Crystal record: Ba3Ag5 (Cmcm)

The starting structure is a guess, made by putting other elements into another crystal's structure, and relaxing or resizing it with learned potentials.

Method
Structure relaxed by PBEsol in our DFT code. Also run on that structure: the hybrid HSE06 (our DFT code). Relaxed separately: the machine-learned potential MACE-MPA-0.

Computing times, on virtual CPUs of a shared AMD EPYC server
Method | k-points | One run
PBEsol (our DFT code) | 7×7×2 | 93 s on 2 CPUs
r2SCAN (VASP) | 7×7×2 | not given
HSE06 (our DFT code) | 7×7×2 | 2.7 min on 16 CPUs
MACE-MPA-0 | n/a | under 1 s on 1 CPU
One run is the wall time to compute the 16-atom cell from scratch, at fixed geometry with those k-points, plus any analysis of its bands, orbitals and charges, which differs between methods.

HSE06 tends to make a metal's bands too wide and its moments too large, so a GGA is often nearer to measurement. The density of states is a broadened average over interpolated bands, and can be 20% or more from the value at the Fermi level itself.

Structure
The crystal is orthorhombic (Cmcm). Its primitive cell in POSCAR format:
Ba3Ag5
1.0
2.4231 -5.798 0
2.4231 5.798 0
0 0 16.3435
Ag Ba
10 6
Direct
0.1745 0.8255 0.25
0.8255 0.1745 0.75
0.8877 0.1123 0.0379
0.1123 0.8877 0.9621
0.1123 0.8877 0.5379
0.8877 0.1123 0.4621
0.7037 0.2963 0.5985
0.2963 0.7037 0.4015
0.2963 0.7037 0.0985
0.7037 0.2963 0.9015
0.8755 0.1245 0.25
0.1245 0.8755 0.75
0.5956 0.4044 0.1012
0.4044 0.5956 0.8988
0.4044 0.5956 0.6012
0.5956 0.4044 0.3988

Properties
Property | Method and value
Formation energy (eV/atom) | PBEsol gives −0.243, MACE-MPA-0 gives −0.288
Volume per atom (Å³) | PBEsol gives 28.70, MACE-MPA-0 gives 32.70
Bulk modulus (GPa) | PBEsol gives 34, MACE-MPA-0 gives 21
Density of states within 0.4 eV of E_F (states/eV per atom) | PBEsol gives 0.49, HSE06 gives 0.41
Shear modulus (GPa) | PBEsol gives 16, MACE-MPA-0 gives 13

It has no band gap in PBEsol. It has none in HSE06 either.

Stability
At 0 K, PBEsol finds no imaginary vibration at the zone centre.